Relaxed structures from a DFT study of Si in place of Hf at the 180° domain wall on (100) in polar orthorhombic (Pca21) HfO2

They can include metastable forms and reference structures, such as a clean host or a free molecule. Learned potentials proposed many of the starting structures, and made any amorphous part.

The defect with the wall at one place (Hf63O128Si), relaxed in r2SCAN+rVV10:
192
Lattice="5.0433 5.0175 0 -5.0433 5.0175 0 0.0001 -0.3324 41.897" pbc="T T T"
O -1.267 3.891 0.119
O 3.776 3.891 0.119
O -3.83 6.077 0.503
O 1.213 6.077 0.503
Hf -0.196 2.417 1.138
Hf -0.196 7.434 1.138
Hf -2.678 4.735 1.474
Hf 2.365 4.735 1.474
O -1.02 5.831 2.099
O 4.023 5.831 2.099
O 1.082 3.382 2.499
O 1.082 8.4 2.499
O -1.446 3.404 2.732
O -1.446 8.422 2.732
O -3.468 5.762 3.207
O 1.575 5.762 3.207
Hf -0.199 4.771 3.759
Hf -0.199 9.788 3.759
Hf 2.331 2.406 4.093
Hf 2.331 7.424 4.093
O -0.915 1.423 4.66
O -0.915 6.44 4.66
O 1.068 3.779 5.137
O 1.068 8.796 5.137
O -1.455 3.786 5.339
O 3.588 3.786 5.339
O -3.426 6.445 5.851
O 1.617 6.445 5.851
Hf -0.198 2.422 6.381
Hf -0.198 7.44 6.381
Hf -2.717 4.755 6.714
Hf 2.326 4.755 6.714
O -0.899 5.744 7.254
O 4.144 5.744 7.254
O 1.066 3.393 7.77
O 1.066 8.41 7.77
O -1.456 3.388 7.953
O -1.456 8.406 7.954
O -3.419 5.743 8.477
O 1.625 5.743 8.477
Hf -0.2 4.76 8.997
Hf 4.843 4.76 8.998
Hf 2.32 2.424 9.335
Hf 2.32 7.441 9.336
O -0.899 1.438 9.868
O -0.899 6.456 9.867
O 1.06 3.791 10.391
O 1.06 8.807 10.391
O -1.462 3.792 10.571
O 3.581 3.791 10.574
O -3.423 6.458 11.095
O 1.62 6.457 11.096
Hf -0.205 2.423 11.616
Hf -0.205 7.438 11.614
Hf -2.729 4.76 11.953
Hf 2.313 4.758 11.955
O -0.91 5.747 12.487
O 4.135 5.748 12.489
O 1.056 3.391 13.008
O 1.054 8.41 13.005
O -1.466 3.391 13.194
O -1.465 8.414 13.2
O -3.439 5.747 13.705
O 1.605 5.746 13.707
Hf -0.211 4.76 14.241
Hf 4.834 4.757 14.236
Hf 2.308 2.426 14.575
Hf 2.297 7.445 14.563
O -0.947 1.409 15.124
O -0.924 6.444 15.119
O 1.048 3.788 15.62
O 1.039 8.797 15.618
O -1.479 3.779 15.821
O 3.571 3.773 15.855
O -3.48 6.431 16.282
O 1.58 6.45 16.304
Hf -0.225 2.398 16.841
Hf -0.214 7.419 16.882
Hf -2.773 4.758 17.182
Hf 2.314 4.798 17.205
O -1.013 5.766 17.762
O 4.059 5.794 17.805
O 1.042 3.417 18.208
O 1.027 8.441 18.23
O -1.483 3.358 18.455
O 3.576 3.429 18.517
O -3.587 5.86 18.821
O 1.437 5.848 18.857
Hf -0.192 4.693 19.44
Hf 4.865 4.773 19.558
Hf 2.254 2.428 19.759
Hf 2.277 7.441 19.843
O -1.191 6.212 20.401
O 3.591 5.998 20.595
O -3.749 3.965 20.741
O 1.237 3.904 20.796
O -1.315 3.657 21.06
O -1.198 8.481 21.218
O 1.332 1.394 21.355
O 1.061 6.559 21.489
Si -0.486 7.047 21.682
Hf -0.007 2.605 22.244
Hf -2.743 4.828 22.393
Hf 2.508 4.997 22.405
O -1.282 6.425 22.947
O -1.326 1.425 23.116
O 1.306 3.569 23.401
O -3.753 3.564 23.531
O -1.205 3.862 23.685
O 3.706 3.97 23.801
O -3.731 6.07 23.931
O 1.444 5.949 24.034
Hf -2.337 2.402 24.73
Hf -2.302 7.433 24.684
Hf -4.852 4.699 25.012
Hf 0.198 4.737 25.025
O -1.462 5.83 25.601
O 3.629 5.874 25.717
O 1.474 3.373 26.022
O -3.578 3.368 26.105
O -1.043 3.43 26.302
O -1.042 8.412 26.301
O -4.019 5.779 26.717
O 0.983 5.768 26.741
Hf -2.29 4.771 27.32
Hf 2.756 4.768 27.306
Hf 0.203 2.381 27.63
Hf 0.226 7.426 27.662
O -1.579 1.409 28.239
O -1.566 6.431 28.211
O -3.562 3.787 28.703
O 1.471 3.763 28.666
O -1.044 3.773 28.902
O 3.999 3.78 28.898
O 0.93 1.413 29.39
O 0.937 6.435 29.404
Hf -2.3 2.422 29.946
Hf -2.31 7.435 29.929
Hf 0.212 4.75 30.262
Hf -4.83 4.752 30.274
O -1.605 5.742 30.807
O 3.445 5.745 30.822
O -3.576 3.388 31.329
O 1.468 3.389 31.313
O -1.052 3.389 31.515
O -1.055 8.402 31.511
O 0.916 0.728 32.029
O 0.909 5.739 32.031
Hf -2.311 4.758 32.554
Hf 2.73 4.756 32.552
Hf 0.208 2.417 32.892
Hf 0.209 7.434 32.89
O -1.612 1.431 33.429
O -1.613 6.449 33.428
O -3.578 3.788 33.944
O 1.464 3.785 33.941
O -1.058 3.786 34.133
O 3.985 3.786 34.132
O 0.909 1.433 34.647
O 0.91 6.45 34.647
Hf -2.317 2.422 35.175
Hf -2.317 7.439 35.175
Hf -4.835 4.754 35.507
Hf 0.208 4.755 35.507
O -1.606 5.753 36.053
O 3.437 5.753 36.054
O -3.579 3.393 36.56
O 1.465 3.394 36.559
O -1.059 3.398 36.764
O -1.059 8.415 36.764
O 0.925 0.737 37.242
O 0.924 5.754 37.242
Hf -2.321 4.772 37.796
Hf 2.722 4.773 37.796
Hf 0.21 2.408 38.129
Hf 0.21 7.425 38.129
O -1.563 1.414 38.698
O -1.563 6.431 38.698
O -3.587 3.772 39.168
O 1.456 3.772 39.167
O -1.072 3.796 39.401
O 3.972 3.796 39.401
O 1.03 1.348 39.805
O 1.03 6.365 39.805
Hf -2.353 2.441 40.415
Hf 2.69 2.441 40.415
Hf -4.837 4.76 40.751
Hf 0.207 4.76 40.75
O -1.203 1.099 41.401
O -1.203 6.116 41.401
O 1.276 3.287 41.78
O 1.276 8.304 41.78

The defect with the wall at one place (Hf63O128Si), relaxed in r2SCAN+rVV10:
192
Lattice="5.0433 5.0175 0 -5.0433 5.0175 0 0.0001 -0.3324 41.897" pbc="T T T"
O -1.272 3.867 0.118
O 3.772 3.867 0.118
O -3.831 6.054 0.499
O 1.213 6.054 0.499
Hf -0.198 2.391 1.139
Hf -0.198 7.408 1.139
Hf -2.677 4.709 1.474
Hf 2.367 4.709 1.474
O -1.011 5.796 2.099
O 4.032 5.796 2.099
O 1.094 3.343 2.495
O 1.094 8.36 2.495
O -1.436 3.369 2.726
O -1.435 8.387 2.726
O -3.456 5.722 3.204
O 1.587 5.722 3.204
Hf -0.18 4.721 3.76
Hf -0.18 9.739 3.76
Hf 2.357 2.358 4.092
Hf 2.357 7.376 4.092
O -0.89 1.373 4.658
O -0.889 6.391 4.658
O 1.099 3.726 5.131
O 1.098 8.744 5.131
O -1.421 3.731 5.333
O 3.622 3.731 5.334
O -3.39 6.387 5.847
O 1.653 6.387 5.847
Hf -0.161 2.363 6.38
Hf -0.161 7.381 6.38
Hf -2.676 4.698 6.713
Hf 2.367 4.698 6.713
O -0.852 5.678 7.251
O 4.192 5.678 7.25
O 1.117 3.324 7.763
O 1.117 8.342 7.763
O -1.408 3.322 7.946
O -1.408 8.34 7.947
O -3.367 5.673 8.474
O 1.676 5.673 8.474
Hf -0.143 4.682 8.995
Hf -0.143 9.7 8.995
Hf 2.382 2.348 9.334
Hf 2.382 7.366 9.333
O -0.837 1.361 9.861
O -0.836 6.379 9.861
O 1.126 3.71 10.386
O 1.125 8.727 10.384
O -1.394 3.71 10.563
O 3.65 3.708 10.566
O -3.35 6.373 11.091
O 1.694 6.372 11.092
Hf -0.133 2.335 11.612
Hf -0.132 7.353 11.613
Hf -2.653 4.672 11.949
Hf 2.392 4.673 11.95
O -0.824 5.652 12.48
O 4.222 5.65 12.478
O 1.14 3.294 13.001
O 1.139 8.314 12.997
O -1.384 3.296 13.181
O -1.382 8.319 13.193
O -3.347 5.647 13.705
O 1.695 5.647 13.704
Hf -0.118 4.653 14.228
Hf -0.116 9.675 14.235
Hf 2.403 2.321 14.57
Hf 2.402 7.336 14.564
O -0.829 1.326 15.099
O -0.823 6.339 15.104
O 1.151 3.685 15.615
O 1.147 8.692 15.604
O -1.369 3.682 15.808
O 3.674 3.662 15.84
O -3.352 6.334 16.302
O 1.693 6.331 16.313
Hf -0.109 2.314 16.852
Hf -0.107 7.308 16.856
Hf 2.408 4.648 17.201
Hf -2.638 4.652 17.172
O 4.221 5.652 17.727
O -0.855 5.649 17.756
O 1.158 3.274 18.224
O 1.15 8.309 18.191
O -1.379 3.254 18.448
O -1.359 8.342 18.529
O -3.362 5.679 18.892
O 1.624 5.655 18.891
Hf -0.099 4.599 19.477
Hf -0.057 9.695 19.466
Hf 2.338 7.303 19.796
Hf -2.567 7.286 19.868
O -1.1 1.085 20.448
O -0.826 6.247 20.424
O -3.84 3.708 20.733
O 1.238 3.667 20.817
O -1.355 3.595 21.065
O -3.552 6.236 21.441
O -1.27 8.313 21.403
O 1.386 6.336 21.542
Si -0.145 7.04 21.994
Hf -0.193 2.21 22.083
Hf -2.816 4.557 22.366
Hf 2.351 4.59 22.447
O -0.962 5.894 22.943
O 3.964 5.756 23.083
O 0.73 8.158 23.192
O 0.937 3.236 23.419
O -1.619 3.387 23.691
O 3.315 3.472 23.917
O -3.612 5.592 23.997
O 1.459 5.626 24.066
Hf -0.193 4.612 24.699
Hf -0.223 9.533 24.718
Hf 2.246 2.186 25.011
Hf 2.324 7.179 25.001
O -1.402 5.871 25.68
O 3.686 5.867 25.731
O 1.171 3.643 26.039
O 1.204 8.623 25.973
O -1.301 3.404 26.297
O -1.297 8.411 26.371
O 1.225 1.155 26.644
O 1.235 6.182 26.633
Hf -2.402 4.832 27.313
Hf 2.637 4.829 27.337
Hf 0.078 2.5 27.632
Hf 0.09 7.51 27.638
O -1.569 1.406 28.28
O -1.558 6.409 28.273
O -3.677 3.839 28.639
O 1.366 3.833 28.664
O -1.149 3.821 28.915
O 3.894 3.815 28.939
O 0.89 1.448 29.36
O 0.896 6.464 29.364
Hf -2.386 2.45 29.94
Hf 2.654 2.445 29.942
Hf -4.919 4.818 30.267
Hf 0.127 4.814 30.267
O -1.66 5.8 30.839
O 3.383 5.805 30.842
O -3.657 3.443 31.297
O 1.388 3.439 31.304
O -1.129 3.433 31.522
O -1.131 8.451 31.53
O 0.857 0.776 32.017
O 0.856 5.793 32.016
Hf -2.384 4.789 32.561
Hf 2.66 4.789 32.563
Hf 0.137 2.453 32.893
Hf 0.136 7.47 32.891
O -1.665 1.454 33.436
O -1.666 6.471 33.436
O -3.643 3.807 33.937
O 1.4 3.807 33.94
O -1.123 3.81 34.141
O 3.92 3.809 34.143
O 0.856 1.45 34.641
O 0.856 6.468 34.641
Hf -2.372 2.434 35.181
Hf 2.672 2.434 35.182
Hf -4.887 4.773 35.511
Hf 0.156 4.772 35.511
O -1.652 5.769 36.057
O 3.391 5.769 36.058
O -3.627 3.407 36.559
O 1.416 3.406 36.559
O -1.104 3.409 36.77
O -1.104 8.427 36.771
O 0.888 0.746 37.239
O 0.888 5.764 37.239
Hf -2.361 4.777 37.803
Hf 2.682 4.777 37.803
Hf 0.175 2.413 38.133
Hf 0.175 7.431 38.133
O -1.588 1.41 38.698
O -1.589 6.428 38.698
O -3.612 3.763 39.17
O 1.431 3.763 39.17
O -1.099 3.792 39.405
O 3.945 3.792 39.405
O 1.008 1.338 39.8
O 1.008 6.355 39.8
Hf -2.37 2.424 40.42
Hf 2.673 2.424 40.42
Hf -4.85 4.744 40.755
Hf 0.194 4.744 40.755
O -1.217 1.08 41.402
O -1.217 6.097 41.402
O 1.267 3.268 41.781
O 1.267 8.285 41.78

The defect with the wall at one place (Hf63O128Si), relaxed in r2SCAN+rVV10:
192
Lattice="5.0433 5.0175 0 -5.0433 5.0175 0 0.0001 -0.3324 41.897" pbc="T T T"
O -1.274 3.884 0.123
O 3.77 3.884 0.123
O -3.831 6.081 0.49
O 1.212 6.08 0.49
Hf -0.183 2.43 1.143
Hf -0.183 7.447 1.143
Hf -2.665 4.758 1.471
Hf 2.378 4.758 1.471
O -1.007 5.848 2.102
O 4.037 5.848 2.102
O 1.101 3.408 2.495
O 1.101 8.426 2.495
O -1.423 3.429 2.731
O -1.423 8.447 2.731
O -3.447 5.796 3.198
O 1.596 5.796 3.198
Hf -0.174 4.8 3.76
Hf -0.174 9.817 3.76
Hf 2.363 2.435 4.091
Hf 2.363 7.452 4.091
O -0.878 1.46 4.659
O -0.878 6.477 4.659
O 1.111 3.819 5.13
O 1.11 8.837 5.13
O -1.415 3.825 5.333
O 3.629 3.825 5.334
O -3.385 6.486 5.847
O 1.658 6.485 5.847
Hf -0.15 2.473 6.379
Hf -0.15 7.49 6.379
Hf -2.664 4.803 6.712
Hf 2.379 4.803 6.712
O 4.197 5.795 7.25
O -0.847 5.795 7.25
O 1.123 3.447 7.764
O 1.123 8.465 7.763
O -1.396 3.445 7.946
O -1.396 8.463 7.947
O -3.354 5.803 8.473
O 1.69 5.803 8.473
Hf -0.137 4.823 8.993
Hf 4.907 4.823 8.993
Hf 2.389 2.484 9.332
Hf 2.388 7.501 9.331
O -0.823 1.509 9.86
O -0.822 6.527 9.861
O -3.906 3.863 10.382
O 1.137 3.864 10.384
O -1.387 3.864 10.559
O 3.657 3.862 10.562
O -3.343 6.533 11.092
O 1.701 6.532 11.092
Hf -0.121 2.506 11.609
Hf -0.12 7.524 11.611
Hf -2.642 4.838 11.946
Hf 2.404 4.837 11.948
O -0.813 0.808 12.473
O -0.817 5.828 12.476
O 1.147 3.477 13.002
O 1.146 8.497 12.997
O -1.373 3.479 13.175
O -1.371 8.502 13.189
O -3.33 5.835 13.705
O 1.712 5.835 13.702
Hf -0.111 4.854 14.223
Hf 4.933 4.859 14.231
Hf -2.633 2.514 14.559
Hf 2.411 2.517 14.567
O -0.81 1.539 15.09
O -0.804 6.551 15.098
O -3.883 3.889 15.601
O 1.164 3.901 15.615
O -1.362 3.901 15.795
O 3.682 3.878 15.831
O -3.338 6.56 16.309
O 1.708 6.555 16.314
Hf -0.099 2.549 16.845
Hf -0.092 7.543 16.848
Hf -2.625 4.877 17.166
Hf 2.422 4.87 17.198
O -0.798 0.862 17.705
O -0.838 5.885 17.741
O 1.165 3.509 18.231
O 1.155 8.552 18.19
O -1.37 3.497 18.426
O 3.691 3.576 18.525
O -3.321 5.906 18.914
O 1.659 5.893 18.893
Hf -0.055 -0.071 19.459
Hf -0.097 4.866 19.461
Hf -2.701 2.547 19.782
Hf 2.485 2.531 19.875
O -1.038 1.419 20.396
O -0.751 6.567 20.388
O -3.886 3.937 20.75
O 1.229 3.941 20.818
O -1.38 3.917 21.03
O 3.759 3.58 21.404
O 1.51 1.507 21.459
O 1.45 6.62 21.556
Si -0.092 7.357 21.959
Hf -0.185 2.559 22.065
Hf -2.832 4.84 22.358
Hf 2.37 4.879 22.446
O -0.895 6.185 22.892
O -1.002 1.006 22.994
O 0.772 8.459 23.207
O 0.962 3.552 23.421
O -1.589 3.702 23.655
O 3.349 3.819 23.937
O -3.501 5.875 24.058
O 1.526 5.926 24.107
Hf -0.256 5.034 24.661
Hf 4.769 4.97 24.737
Hf 2.22 2.564 25.02
Hf 2.239 7.581 24.981
O -1.07 1.61 25.595
O -1.071 6.614 25.607
O -4.037 3.909 25.982
O 0.99 3.962 26.026
O -1.523 3.994 26.298
O 3.558 3.985 26.416
O 1.343 1.495 26.662
O 1.399 6.539 26.662
Hf -0.255 2.67 27.313
Hf -0.228 7.65 27.342
Hf -2.793 4.973 27.626
Hf 2.249 4.973 27.643
O -1.409 1.33 28.298
O -1.423 6.34 28.29
O 1.178 8.54 28.647
O 1.17 3.512 28.659
O -1.325 3.787 28.924
O 3.723 3.765 28.97
O -3.81 5.973 29.289
O 1.217 5.993 29.282
Hf -2.404 2.319 29.938
Hf -2.412 7.33 29.952
Hf 0.086 4.644 30.27
Hf 0.081 9.663 30.27
O -1.556 5.75 30.897
O 3.477 5.753 30.896
O 1.368 3.307 31.291
O 1.367 8.323 31.283
O -1.149 3.326 31.538
O -1.151 8.349 31.56
O 0.892 0.679 31.994
O 0.889 5.693 31.991
Hf -2.387 4.701 32.563
Hf 2.656 4.704 32.568
Hf 0.13 2.332 32.892
Hf 0.128 7.349 32.891
O -1.658 6.362 33.466
O 3.387 6.365 33.466
O -3.654 3.711 33.924
O 1.39 3.711 33.927
O -1.128 3.717 34.149
O 3.915 3.716 34.157
O 0.864 1.358 34.635
O 0.867 6.374 34.635
Hf -2.381 2.366 35.188
Hf -2.382 7.383 35.189
Hf -4.9 4.698 35.513
Hf 0.144 4.698 35.512
O -1.647 5.711 36.069
O 3.396 5.712 36.069
O -3.636 3.353 36.557
O 1.407 3.353 36.558
O -1.117 3.354 36.779
O -1.117 8.372 36.782
O 0.883 0.701 37.238
O 0.882 5.718 37.238
Hf -2.366 4.74 37.808
Hf 2.677 4.74 37.808
Hf 0.169 2.371 38.136
Hf 0.169 7.389 38.136
O -1.594 1.373 38.712
O -1.595 6.39 38.712
O -3.626 3.738 39.168
O 1.418 3.738 39.168
O -1.106 3.764 39.411
O 3.937 3.764 39.412
O 1.005 1.321 39.801
O 1.006 6.338 39.801
Hf -2.381 2.413 40.427
Hf 2.662 2.413 40.428
Hf -4.864 4.741 40.754
Hf 0.179 4.741 40.754
O -1.214 1.092 41.416
O -1.214 6.109 41.416
O 1.268 3.288 41.78
O 1.268 8.306 41.78

The defect with the wall at one place (Hf63O128Si), relaxed in r2SCAN+rVV10:
192
Lattice="5.0433 5.0175 0 -5.0433 5.0175 0 0.0001 -0.3324 41.897" pbc="T T T"
O -1.276 3.891 0.117
O 3.767 3.891 0.117
O -3.839 6.079 0.495
O 1.205 6.079 0.495
Hf -0.201 2.421 1.141
Hf -0.201 7.438 1.141
Hf -2.683 4.741 1.476
Hf 2.36 4.741 1.476
O -1.024 5.835 2.098
O 4.019 5.835 2.098
O 1.08 3.386 2.494
O 1.08 8.404 2.494
O -1.447 3.411 2.734
O -1.447 8.428 2.734
O -3.471 5.769 3.204
O 1.572 5.769 3.204
Hf -0.197 4.772 3.767
Hf -0.197 9.79 3.767
Hf 2.336 2.407 4.101
Hf 2.336 7.425 4.101
O -0.91 1.425 4.665
O -0.91 6.442 4.665
O 1.076 3.781 5.136
O 1.076 8.798 5.136
O -1.447 3.786 5.347
O 3.597 3.786 5.347
O -3.418 6.444 5.854
O 1.625 6.444 5.854
Hf -0.186 2.426 6.393
Hf -0.186 7.444 6.394
Hf -2.703 4.76 6.728
Hf 2.341 4.76 6.728
O -0.886 5.748 7.264
O 4.158 5.748 7.264
O 1.083 3.396 7.775
O 1.083 8.414 7.775
O -1.439 3.394 7.967
O -1.439 8.412 7.968
O -3.402 5.75 8.486
O 1.641 5.749 8.486
Hf -0.179 4.762 9.015
Hf -0.179 9.78 9.015
Hf 2.343 2.425 9.354
Hf 2.343 7.442 9.354
O -0.879 1.438 9.884
O -0.877 6.457 9.883
O 1.086 3.793 10.401
O 1.085 8.809 10.4
O -1.436 3.791 10.591
O 3.607 3.791 10.595
O -3.401 6.456 11.106
O 1.643 6.456 11.109
Hf -0.175 2.427 11.638
Hf -0.175 7.442 11.64
Hf -2.698 4.764 11.976
Hf 2.345 4.765 11.978
O -0.884 5.755 12.512
O 4.159 5.758 12.514
O 1.089 3.397 13.02
O 1.089 8.414 13.019
O -1.431 3.397 13.225
O -1.429 8.422 13.23
O -3.415 5.758 13.716
O 1.632 5.754 13.724
Hf -0.174 4.76 14.271
Hf 4.873 4.764 14.266
Hf 2.341 2.426 14.6
Hf 2.341 7.44 14.597
O -0.918 1.401 15.17
O -0.905 6.432 15.156
O 1.089 3.785 15.635
O 1.086 8.798 15.628
O -1.429 3.774 15.867
O 3.612 3.772 15.896
O -3.454 6.425 16.288
O 1.593 6.433 16.319
Hf -0.172 2.396 16.907
Hf -0.173 7.422 16.907
Hf -2.724 4.769 17.212
Hf 2.337 4.786 17.236
O -1.015 5.83 17.851
O 4.02 5.84 17.889
O 1.082 3.437 18.237
O 1.068 8.456 18.229
O -1.435 3.412 18.493
O -1.417 8.461 18.575
O -3.627 5.905 18.785
O 1.429 5.864 18.86
Hf -0.151 4.747 19.533
Hf 4.926 4.77 19.605
Hf 2.367 2.361 19.789
Hf 2.344 7.398 19.804
O -1.464 5.921 20.526
O -3.611 3.945 20.692
O 3.565 5.921 20.654
O 1.353 3.866 20.836
O -1.228 3.526 21.07
O 1.216 1.322 21.297
O -1.015 8.445 21.278
O 1.077 6.517 21.45
Hf -2.505 4.966 22.164
Hf -0.006 2.52 22.255
Hf 2.497 4.964 22.349
Si -0.004 7.503 22.255
O -1.086 6.516 23.059
O -1.221 1.318 23.217
O 1.006 8.442 23.235
O 1.22 3.522 23.441
O -1.361 3.862 23.675
O 3.602 3.943 23.82
O -3.57 5.915 23.859
O 1.456 5.917 23.985
Hf -2.373 2.356 24.723
Hf -2.351 7.393 24.707
Hf -4.933 4.764 24.906
Hf 0.145 4.741 24.979
O -1.434 5.859 25.652
O 3.619 5.9 25.728
O -3.633 3.437 25.937
O 1.428 3.405 26.018
O -1.089 3.432 26.274
O -1.074 8.451 26.283
O 1.016 0.816 26.623
O 1.009 5.824 26.66
Hf -2.344 4.78 27.275
Hf 2.717 4.763 27.301
Hf 0.164 2.389 27.605
Hf 0.166 7.415 27.604
O -1.596 1.4 28.225
O -1.6 6.426 28.193
O -3.619 3.765 28.615
O 1.422 3.767 28.644
O -1.096 3.778 28.878
O 3.95 3.773 28.884
O 0.912 1.394 29.34
O 0.899 6.425 29.355
Hf -2.348 2.419 29.913
Hf -2.348 7.433 29.915
Hf -4.879 4.757 30.245
Hf 0.167 4.753 30.24
O -1.637 5.749 30.789
O 3.41 5.752 30.797
O -3.621 3.398 31.28
O 1.424 3.391 31.286
O -1.096 3.391 31.494
O -1.096 8.408 31.495
O 0.88 0.735 31.995
O 0.88 5.749 31.997
Hf -2.351 4.759 32.534
Hf 2.692 4.758 32.536
Hf 0.169 2.418 32.873
Hf 0.169 7.434 32.871
O -1.644 1.428 33.41
O -1.644 6.446 33.407
O -3.614 3.784 33.914
O 1.428 3.784 33.917
O -1.094 3.784 34.117
O 3.95 3.783 34.117
O 0.881 1.429 34.621
O 0.88 6.447 34.622
Hf -2.35 2.42 35.162
Hf 2.694 2.42 35.162
Hf -4.867 4.754 35.494
Hf 0.176 4.754 35.495
O -1.632 5.755 36.037
O 3.411 5.755 36.037
O -3.607 3.395 36.539
O 1.437 3.395 36.54
O -1.086 3.4 36.754
O -1.086 8.418 36.754
O 0.901 0.74 37.223
O 0.902 5.757 37.223
Hf -2.346 4.774 37.789
Hf 2.697 4.774 37.789
Hf 0.187 2.408 38.122
Hf 0.187 7.425 38.122
O -1.581 1.411 38.686
O -1.582 6.428 38.686
O -3.606 3.769 39.154
O 1.437 3.769 39.154
O -1.091 3.794 39.395
O 3.953 3.794 39.395
O 1.015 1.344 39.791
O 1.015 6.362 39.791
Hf -2.37 2.439 40.413
Hf 2.673 2.439 40.413
Hf -4.852 4.76 40.749
Hf 0.191 4.76 40.749
O -1.214 1.102 41.394
O -1.214 6.119 41.394
O 1.266 3.289 41.772
O 1.266 8.307 41.771
